Relaxed structures: Fd-3m Mg2GeO4(110) on Fd-3m Ge(110)

1 cell of Mg2GeO4(110) on 2 of Ge(110), with [1-10] along [001]; the film is strained by −2.7% and −2.7% in the plane and +1.8% along its normal. The learned potential PET-MAD placed the film on the substrate, for up to three pairs of terminations. DFT then relaxed up to 6 Å on each side of the interface, with the rest of the substrate held and the rest of the film rigid, and the same atoms of each slab alone.

The interface (58 Ge, 4 H, 28 Mg and 56 O atoms), relaxed in r2SCAN+rVV10:
146
Lattice="0 5.658 0 -8.0016 0 0 0 0 57.6" pbc="T T F"
H -7.991 1.942 7.168
H -3.99 1.942 7.168
H -6 5.136 7.164
H -1.999 5.136 7.164
Ge -7.998 2.852 8.41
Ge -3.997 2.852 8.41
Ge -5.997 4.229 8.409
Ge -1.997 4.229 8.409
Ge -5.998 0.001 10.381
Ge -1.997 0.001 10.381
Ge -7.998 1.418 10.381
Ge -3.997 1.418 10.381
Ge -8 2.829 12.383
Ge -3.999 2.829 12.383
Ge -5.999 4.246 12.383
Ge -1.998 4.246 12.383
Ge -6.001 0 14.384
Ge -2 0 14.384
Ge -4.001 1.415 14.384
Ge 0 1.415 14.384
Ge -4.001 2.829 16.384
Ge 0 2.829 16.384
Ge -6.001 4.244 16.384
Ge -2 4.244 16.384
Ge -6.001 0 18.385
Ge -2 0 18.385
Ge -4.001 1.415 18.385
Ge 0 1.415 18.385
Ge -4.001 2.829 20.385
Ge 0 2.829 20.385
Ge -6.001 4.244 20.385
Ge -2 4.244 20.385
Ge -6.001 0 22.386
Ge -2 0 22.386
Ge -4.001 1.415 22.386
Ge 0 1.415 22.386
Ge -7.993 2.821 24.428
Ge -4.003 2.829 24.389
Ge -5.997 4.242 24.379
Ge -1.996 4.234 24.366
Ge -2.02 0.039 26.314
Ge -3.996 1.492 26.438
Ge -5.926 5.656 26.369
Ge -7.968 1.359 26.451
Ge -2.32 4.159 28.18
Ge -5.906 4.13 28.282
Ge -7.986 2.88 28.42
Ge -4.019 2.517 28.707
O -6.524 5.274 29.69
O -2.437 5.26 29.658
Mg -0.466 5.397 29.839
Mg -2.824 1.04 31.115
Ge -7.744 2.523 31.063
O -4.754 1.106 31.202
O -0.813 1.1 31.182
O -4.71 3.896 31.186
O -0.769 3.97 31.213
Mg -2.768 3.964 31.254
Ge -5.668 5.322 31.279
O -6.804 2.512 32.596
Mg -4.782 2.501 32.586
O -2.744 2.496 32.62
O -6.78 5.344 32.655
O -2.788 5.36 32.675
Mg -0.791 5.366 32.686
Mg -6.774 1.109 34.119
O -4.774 1.133 34.128
O -0.775 1.085 34.143
Ge -1.796 2.515 34.123
Mg -6.781 3.921 34.113
O -4.77 3.901 34.114
O -0.787 3.955 34.135
Ge -3.771 5.348 34.148
O -6.793 2.52 35.597
Mg -4.775 2.517 35.607
O -2.757 2.514 35.618
O -6.756 5.343 35.598
O -2.791 5.349 35.618
Mg -0.772 5.346 35.608
O -4.778 1.132 37.088
Mg -2.774 1.103 37.088
O -0.77 1.073 37.088
Ge -7.752 2.51 37.088
O -4.791 3.915 37.088
Mg -2.774 3.932 37.088
O -0.756 3.948 37.088
Ge -5.796 5.353 37.089
O -6.792 2.52 38.578
Mg -4.773 2.517 38.568
O -2.756 2.514 38.558
O -6.758 5.343 38.578
O -2.792 5.349 38.557
Mg -0.774 5.346 38.568
Mg -6.775 1.103 40.048
O -4.757 1.119 40.048
O -0.791 1.086 40.048
Ge -1.796 2.524 40.049
Mg -6.775 3.932 40.048
O -4.771 3.902 40.048
O -0.777 3.961 40.048
Ge -3.752 5.34 40.048
O -6.793 2.52 41.518
Mg -4.775 2.517 41.528
O -2.757 2.514 41.538
O -6.756 5.343 41.519
O -2.791 5.349 41.539
Mg -0.772 5.346 41.528
O -4.778 1.132 43.008
Mg -2.774 1.103 43.008
O -0.77 1.073 43.008
Ge -7.752 2.51 43.008
O -4.791 3.915 43.008
Mg -2.774 3.932 43.008
O -0.756 3.948 43.008
Ge -5.796 5.353 43.009
O -6.792 2.52 44.499
Mg -4.773 2.517 44.489
O -2.756 2.514 44.479
O -6.758 5.343 44.499
O -2.792 5.349 44.478
Mg -0.774 5.346 44.488
Mg -6.743 1.068 45.95
O -4.746 1.14 45.962
O -0.78 1.099 45.995
Ge -1.832 2.516 45.982
O -4.745 3.894 45.962
O -0.781 3.935 45.996
Mg -6.743 3.966 45.952
Ge -3.759 5.346 45.972
O -6.752 2.517 47.335
O -2.77 5.347 47.426
Mg -4.751 2.517 47.533
O -2.705 2.518 47.541
O -6.805 5.345 47.455
Mg -0.792 5.346 47.458
Ge -7.888 2.518 48.588
O -4.818 1.129 48.908
O -4.82 3.905 48.909
Mg -2.897 0.997 48.998
O -0.768 1.131 49.004
O -0.766 3.906 49.008
Mg -2.898 4.041 48.997
Ge -5.793 5.347 49.017
O -2.486 5.346 50.341
O -6.751 5.348 50.437
Mg -0.61 5.348 50.42

The strained slab of Fd-3m Mg2GeO4(110) alone (14 Ge, 28 Mg and 56 O atoms), relaxed in r2SCAN+rVV10:
98
Lattice="0 5.658 0 -8.0016 0 0 0 0 34.56" pbc="T T F"
O -6.745 5.349 6.885
Mg -0.61 5.349 6.862
O -2.488 5.348 6.979
Mg -2.897 0.994 8.321
O -0.764 1.127 8.315
O -0.763 3.912 8.314
Mg -2.897 4.046 8.321
Ge -5.789 5.349 8.305
O -4.811 1.128 8.417
O -4.812 3.911 8.417
Ge -7.917 2.52 8.767
Mg -4.748 2.519 9.788
O -2.698 2.52 9.783
O -6.798 5.348 9.87
O -2.766 5.349 9.898
Mg -0.785 5.349 9.853
O -6.75 2.519 9.992
O -0.775 1.098 11.326
Ge -1.825 2.519 11.346
O -0.777 3.941 11.326
Mg -6.738 1.07 11.376
O -4.741 1.142 11.361
O -4.739 3.896 11.361
Mg -6.737 3.969 11.374
Ge -3.753 5.348 11.355
O -6.787 2.523 12.829
Mg -4.77 2.519 12.839
O -2.751 2.516 12.849
O -6.751 5.345 12.83
Mg -0.767 5.348 12.839
O -2.786 5.351 12.85
O -4.773 1.135 14.319
Mg -2.769 1.106 14.319
O -0.764 1.075 14.32
Ge -7.747 2.513 14.319
O -4.786 3.917 14.319
Mg -2.769 3.934 14.319
O -0.751 3.951 14.319
Ge -5.791 5.355 14.32
O -6.786 2.522 15.81
Mg -4.768 2.519 15.8
O -2.75 2.516 15.79
O -6.752 5.345 15.81
Mg -0.769 5.348 15.799
O -2.786 5.352 15.789
Mg -6.769 1.105 17.28
O -4.752 1.122 17.28
O -0.785 1.088 17.28
Ge -1.79 2.526 17.281
Mg -6.769 3.935 17.28
O -4.765 3.905 17.28
O -0.772 3.964 17.28
Ge -3.746 5.342 17.28
O -6.787 2.523 18.749
Mg -4.77 2.519 18.76
O -2.751 2.516 18.77
O -6.751 5.345 18.75
Mg -0.767 5.348 18.76
O -2.786 5.351 18.77
O -4.773 1.135 20.24
Mg -2.769 1.106 20.24
O -0.764 1.075 20.24
Ge -7.747 2.513 20.24
O -4.786 3.917 20.24
Mg -2.769 3.934 20.24
O -0.751 3.951 20.24
Ge -5.791 5.355 20.241
O -6.786 2.522 21.73
Mg -4.768 2.519 21.721
O -2.75 2.516 21.711
O -6.752 5.345 21.73
Mg -0.769 5.348 21.72
O -2.786 5.352 21.71
Mg -6.738 1.07 23.182
O -4.741 1.142 23.194
O -0.774 1.101 23.227
Ge -1.827 2.519 23.214
O -4.739 3.896 23.194
O -0.776 3.937 23.228
Mg -6.738 3.969 23.184
Ge -3.754 5.349 23.204
O -6.746 2.519 24.567
O -6.799 5.348 24.687
O -2.765 5.35 24.658
Mg -0.787 5.348 24.69
Mg -4.746 2.519 24.765
O -2.7 2.52 24.773
Ge -7.883 2.521 25.82
O -4.812 1.131 26.14
O -4.815 3.907 26.141
Mg -2.892 1 26.23
O -0.762 1.133 26.236
O -0.76 3.908 26.24
Mg -2.893 4.043 26.229
Ge -5.787 5.349 26.249
O -2.481 5.348 27.573
O -6.746 5.351 27.668
Mg -0.605 5.35 27.652

The interface (58 Ge, 4 H, 28 Mg and 56 O atoms), relaxed in r2SCAN+rVV10:
146
Lattice="0 5.658 0 -8.0016 0 0 0 0 57.6" pbc="T T F"
H -7.991 1.942 6.94
H -3.99 1.942 6.94
H -6 5.136 6.936
H -1.999 5.136 6.936
Ge -7.998 2.852 8.182
Ge -3.997 2.852 8.182
Ge -5.997 4.229 8.181
Ge -1.997 4.229 8.181
Ge -5.998 0.001 10.153
Ge -1.997 0.001 10.153
Ge -7.998 1.418 10.153
Ge -3.997 1.418 10.153
Ge -8 2.829 12.156
Ge -3.999 2.829 12.156
Ge -5.999 4.246 12.155
Ge -1.998 4.246 12.155
Ge -6.001 0 14.156
Ge -2 0 14.156
Ge -4.001 1.415 14.156
Ge 0 1.415 14.156
Ge -4.001 2.829 16.156
Ge 0 2.829 16.156
Ge -6.001 4.244 16.156
Ge -2 4.244 16.156
Ge -6.001 0 18.157
Ge -2 0 18.157
Ge -4.001 1.415 18.157
Ge 0 1.415 18.157
Ge -4.001 2.829 20.157
Ge 0 2.829 20.157
Ge -6.001 4.244 20.157
Ge -2 4.244 20.157
Ge -6.001 0 22.158
Ge -2 0 22.158
Ge -4.001 1.415 22.158
Ge 0 1.415 22.158
Ge -2.016 4.22 24.12
Ge -7.99 2.831 24.163
Ge -4.017 2.83 24.167
Ge -5.991 4.27 24.19
Ge -0.04 1.315 26.108
Ge -2.081 5.625 26.093
Ge -5.923 0.046 26.21
Ge -3.97 1.521 26.239
Ge -0.082 2.969 27.894
Ge -5.915 4.071 28.071
Ge -2.2 4.379 28.179
Ge -3.875 2.59 28.514
Mg -0.466 0.055 29.524
O -7.647 1.963 29.462
O -6.702 4.942 29.625
O -5 0.933 31.132
Mg -3.096 0.955 31.132
Ge -0.109 2.387 31.124
O -1.038 3.854 31.071
O -1.141 0.933 31.175
O -4.896 3.739 31.171
Mg -2.99 3.758 31.17
Ge -5.898 5.133 31.191
Mg -5.04 2.337 32.52
O -7.06 2.356 32.54
O -2.994 2.351 32.595
O -7.022 5.175 32.576
O -3.031 5.189 32.6
Mg -1.031 5.186 32.587
Mg -7.021 0.931 34.054
O -1.02 0.909 34.079
O -5.022 0.961 34.062
Ge -2.036 2.342 34.081
O -5.024 3.729 34.064
Mg -7.025 3.763 34.057
O -1.03 3.784 34.065
Ge -4.018 5.173 34.074
O -7.045 2.349 35.536
Mg -5.028 2.345 35.546
O -7.009 5.171 35.537
Mg -1.025 5.174 35.547
O -3.009 2.342 35.557
O -3.043 5.177 35.557
Mg -3.026 0.932 37.027
O -1.022 0.902 37.027
O -5.031 0.961 37.027
Ge -0.003 2.339 37.027
O -5.044 3.743 37.027
Mg -3.027 3.76 37.027
O -1.009 3.777 37.027
Ge -6.049 5.181 37.028
O -7.044 2.348 38.517
Mg -5.026 2.345 38.507
O -3.008 2.342 38.497
O -7.01 5.171 38.517
O -3.044 5.178 38.496
Mg -1.027 5.174 38.507
Mg -7.027 0.931 39.987
O -5.01 0.948 39.987
O -1.043 0.914 39.987
Ge -2.048 2.352 39.988
O -5.023 3.731 39.987
Mg -7.027 3.761 39.987
O -1.03 3.79 39.987
Ge -4.004 5.168 39.987
O -7.045 2.349 41.457
Mg -5.028 2.345 41.467
O -3.009 2.342 41.477
O -7.009 5.171 41.458
O -3.043 5.177 41.478
Mg -1.025 5.174 41.467
Mg -3.026 0.932 42.947
O -1.022 0.902 42.947
O -5.031 0.961 42.947
Ge -0.003 2.339 42.947
O -5.044 3.743 42.947
Mg -3.027 3.76 42.947
O -1.009 3.777 42.947
Ge -6.049 5.181 42.948
O -7.044 2.348 44.438
Mg -5.026 2.345 44.428
O -3.008 2.342 44.418
O -7.01 5.171 44.438
O -3.044 5.178 44.417
Mg -1.027 5.174 44.427
Mg -7.026 0.942 45.931
O -0.991 0.91 45.897
O -5.046 0.962 45.921
Ge -1.997 2.339 45.855
O -5.045 3.714 45.925
O -1.027 3.797 45.946
Ge -4.062 5.163 45.852
Mg -7.038 3.764 45.967
O -3.061 2.288 47.245
O -2.982 5.176 47.247
O -6.964 5.207 47.385
Mg -5.137 2.259 47.547
Mg -0.951 5.275 47.484
O -7.119 2.443 47.613
Mg -2.95 3.71 48.481
Mg -3.084 0.903 48.59
Ge -5.877 4.984 48.823
O -4.938 0.788 48.945
O -1.238 1.043 48.94
O -4.751 3.663 48.85
O -1.214 3.922 49.135
Ge -7.962 2.611 49.239
O -6.964 4.375 50.024
Mg -0.296 0.037 50.324
O -7.499 1.755 50.653

The strained slab of Fd-3m Mg2GeO4(110) alone (14 Ge, 28 Mg and 56 O atoms), relaxed in r2SCAN+rVV10:
98
Lattice="0 5.658 0 -8.0016 0 0 0 0 34.56" pbc="T T F"
O -7.49 1.757 6.617
Mg -0.308 0.041 6.947
O -6.963 4.384 7.23
Ge -7.952 2.63 8.021
O -1.216 3.938 8.116
O -4.95 0.812 8.31
O -1.246 1.059 8.326
O -4.756 3.681 8.41
Ge -5.883 5.005 8.435
Mg -3.094 0.91 8.664
Mg -2.951 3.717 8.772
Mg -5.139 2.28 9.719
O -7.121 2.456 9.651
Mg -0.961 5.29 9.78
O -6.973 5.22 9.871
O -3.063 2.297 10.013
O -2.991 5.186 10.011
Mg -7.032 0.959 11.327
O -5.052 0.975 11.34
O -5.051 3.727 11.335
Mg -7.043 3.779 11.298
O -1.032 3.813 11.313
O -0.997 0.922 11.365
Ge -2.002 2.353 11.41
Ge -4.066 5.177 11.412
O -7.05 2.364 12.827
Mg -5.033 2.36 12.838
O -3.014 2.357 12.848
O -7.014 5.186 12.828
O -3.048 5.192 12.848
Mg -1.03 5.189 12.838
Mg -3.031 0.946 14.318
O -1.027 0.916 14.318
O -5.036 0.975 14.318
Ge -0.008 2.353 14.318
O -5.049 3.758 14.318
Mg -3.032 3.775 14.318
O -1.014 3.791 14.318
Ge -6.054 5.196 14.319
O -7.049 2.363 15.808
Mg -5.031 2.36 15.798
O -3.013 2.357 15.788
O -7.015 5.186 15.808
O -3.049 5.192 15.787
Mg -1.032 5.189 15.798
Mg -7.032 0.946 17.278
O -1.048 0.929 17.278
O -5.015 0.962 17.278
Ge -2.053 2.367 17.279
O -5.028 3.745 17.278
Mg -7.032 3.775 17.278
O -1.035 3.804 17.278
Ge -4.009 5.183 17.278
O -7.05 2.364 18.748
O -7.014 5.186 18.749
Mg -5.033 2.36 18.758
O -3.014 2.357 18.768
O -3.048 5.192 18.769
Mg -1.03 5.189 18.759
Mg -3.031 0.946 20.238
O -1.027 0.916 20.239
O -5.036 0.975 20.238
Ge -0.008 2.353 20.238
O -5.049 3.758 20.238
Mg -3.032 3.775 20.238
O -1.014 3.791 20.238
Ge -6.054 5.196 20.239
O -7.049 2.363 21.729
Mg -5.031 2.36 21.719
O -3.013 2.357 21.709
O -7.015 5.186 21.729
O -3.049 5.192 21.708
Mg -1.032 5.189 21.718
Ge -2.002 2.353 23.146
Ge -4.067 5.178 23.143
O -0.996 0.924 23.188
Mg -7.031 0.957 23.222
O -5.051 0.976 23.212
O -5.05 3.728 23.216
O -1.032 3.812 23.237
Mg -7.043 3.778 23.258
O -3.066 2.302 24.536
O -2.987 5.191 24.538
O -6.969 5.221 24.676
Mg -5.142 2.274 24.839
Mg -0.956 5.289 24.775
O -7.124 2.457 24.904
Mg -2.955 3.725 25.773
Mg -3.089 0.918 25.881
O -4.756 3.677 26.141
Ge -5.881 4.999 26.114
O -4.943 0.803 26.236
O -1.243 1.058 26.231
O -1.219 3.937 26.426
Ge -7.967 2.625 26.53
O -6.969 4.39 27.316
Mg -0.301 0.051 27.615
O -7.504 1.769 27.944
